Relaxed surfaces of NiGaSi (P4/nmm)

Miller indices refer to the conventional cell with roughly a = 3.9 Å, c = 5.5 Å. A slab's termination, or an adsorbate's site, needn't be the most stable one. Unless it was free, the lattice is the bulk crystal's, which may come from another functional.

A (101) slab (6 Ga, 6 Ni and 6 Si atoms), relaxed in RPBE:
18
Lattice="3.9355 0 0 0 6.9002 0 0 0 22.0616" pbc="T T F"
Si 0.984 0.71 7.089
Ga 2.952 4.196 7.089
Ni 2.952 1.777 7.691
Ni 0.984 5.447 7.916
Si 2.952 6.526 8.548
Ga 0.984 3.017 8.583
Ga 2.952 1.869 10.215
Si 0.984 5.276 10.24
Ni 2.952 6.353 10.905
Ni 0.984 3.125 11.157
Ga 0.984 0.709 11.847
Si 2.952 4.201 11.821
Si 0.984 2.952 13.514
Ga 2.952 6.46 13.479
Ni 2.952 4.03 14.145
Ni 0.984 0.8 14.37
Si 2.952 1.868 14.972
Ga 0.984 5.282 14.973

A (101) slab with H added as an adsorbate (12 Ga, 1 H, 12 Ni and 12 Si atoms), relaxed in RPBE with the first 20 atoms held:
37
Lattice="-7.8711 0 0 -3.9355 -6.9002 0 0 0 22.0616" pbc="T T F"
Si -10.823 -6.19 5.839
Si -6.887 -6.19 5.839
Ga -8.855 -2.704 5.839
Ga -4.919 -2.704 5.839
Ni -8.855 -5.123 6.441
Ni -4.919 -5.123 6.441
Ni -6.887 -1.453 6.666
Ni -2.952 -1.453 6.666
Ga -6.887 -3.883 7.333
Ga -2.952 -3.883 7.333
Si -4.919 -0.375 7.298
Si -0.984 -0.375 7.298
Ga -8.855 -5.032 8.965
Ga -4.919 -5.032 8.965
Si -6.887 -1.624 8.99
Si -2.952 -1.624 8.99
Ni -4.919 -0.548 9.655
Ni -0.984 -0.548 9.655
Ni -6.887 -3.775 9.907
Ni -2.952 -3.775 9.907
Ga -10.82 -6.197 10.538
Ga -6.89 -6.197 10.538
Si -4.919 -2.696 10.502
Si -8.855 -2.703 10.564
Ga -4.919 -0.455 12.186
Ga -0.984 -0.447 12.243
Si -6.896 -3.951 12.281
Si -2.943 -3.951 12.281
Ni -4.919 -2.864 12.803
Ni -8.855 -2.868 12.901
Ni -10.81 -6.119 13.015
Ni -6.9 -6.119 13.015
Si -8.855 -5.071 13.674
Si -4.919 -5.043 13.658
Ga -6.868 -1.61 13.682
Ga -2.971 -1.61 13.682
H -4.919 -4.92 15.162

A (101) slab with H added as an adsorbate (12 Ga, 1 H, 12 Ni and 12 Si atoms), relaxed in RPBE with the first 20 atoms held:
37
Lattice="-7.8711 0 0 -3.9355 -6.9002 0 0 0 22.0616" pbc="T T F"
Si -10.823 -6.19 5.839
Si -6.887 -6.19 5.839
Ga -8.855 -2.704 5.839
Ga -4.919 -2.704 5.839
Ni -8.855 -5.123 6.441
Ni -4.919 -5.123 6.441
Ni -6.887 -1.453 6.666
Ni -2.952 -1.453 6.666
Ga -6.887 -3.883 7.333
Ga -2.952 -3.883 7.333
Si -4.919 -0.375 7.298
Si -0.984 -0.375 7.298
Ga -8.855 -5.032 8.965
Ga -4.919 -5.032 8.965
Si -6.887 -1.624 8.99
Si -2.952 -1.624 8.99
Ni -4.919 -0.548 9.655
Ni -0.984 -0.548 9.655
Ni -6.887 -3.775 9.907
Ni -2.952 -3.775 9.907
Ga -10.812 -6.189 10.601
Ga -6.898 -6.189 10.601
Si -8.855 -2.709 10.581
Si -4.919 -2.705 10.661
Si -6.871 -3.903 12.244
Si -2.967 -3.903 12.244
Ga -4.919 -0.417 12.237
Ga -0.984 -0.426 12.17
Ni -8.855 -2.844 12.917
Ni -10.837 -6.048 13.135
Ni -6.872 -6.048 13.135
Ni -4.919 -2.833 13.055
Si -8.855 -5.016 13.697
Ga -6.929 -1.542 13.743
Ga -2.909 -1.542 13.743
Si -4.919 -5.057 13.786
H -4.919 -3.561 14.557

A (101) slab with H added as an adsorbate (12 Ga, 1 H, 12 Ni and 12 Si atoms), relaxed in RPBE with the first 20 atoms held:
37
Lattice="-7.8711 0 0 -3.9355 -6.9002 0 0 0 22.0616" pbc="T T F"
Si -10.823 -6.19 5.839
Si -6.887 -6.19 5.839
Ga -8.855 -2.704 5.839
Ga -4.919 -2.704 5.839
Ni -8.855 -5.123 6.441
Ni -4.919 -5.123 6.441
Ni -6.887 -1.453 6.666
Ni -2.952 -1.453 6.666
Ga -6.887 -3.883 7.333
Ga -2.952 -3.883 7.333
Si -4.919 -0.375 7.298
Si -0.984 -0.375 7.298
Ga -8.855 -5.032 8.965
Ga -4.919 -5.032 8.965
Si -6.887 -1.624 8.99
Si -2.952 -1.624 8.99
Ni -4.919 -0.548 9.655
Ni -0.984 -0.548 9.655
Ni -6.887 -3.775 9.907
Ni -2.952 -3.775 9.907
Ga -10.823 -6.193 10.641
Ga -6.887 -6.206 10.612
Si -8.858 -2.704 10.579
Si -4.916 -2.704 10.579
Si -6.888 -3.947 12.225
Ga -4.926 -0.434 12.214
Ga -0.979 -0.434 12.214
Si -2.953 -3.984 12.272
Ni -8.85 -2.86 12.909
Ni -4.926 -2.86 12.909
Ni -6.888 -6.095 13.153
Ni -10.824 -6.113 13.313
Si -8.824 -5.005 13.736
Si -4.952 -5.005 13.736
Ga -2.953 -1.623 13.719
Ga -6.888 -1.676 13.768
H -6.889 -0.096 14.657
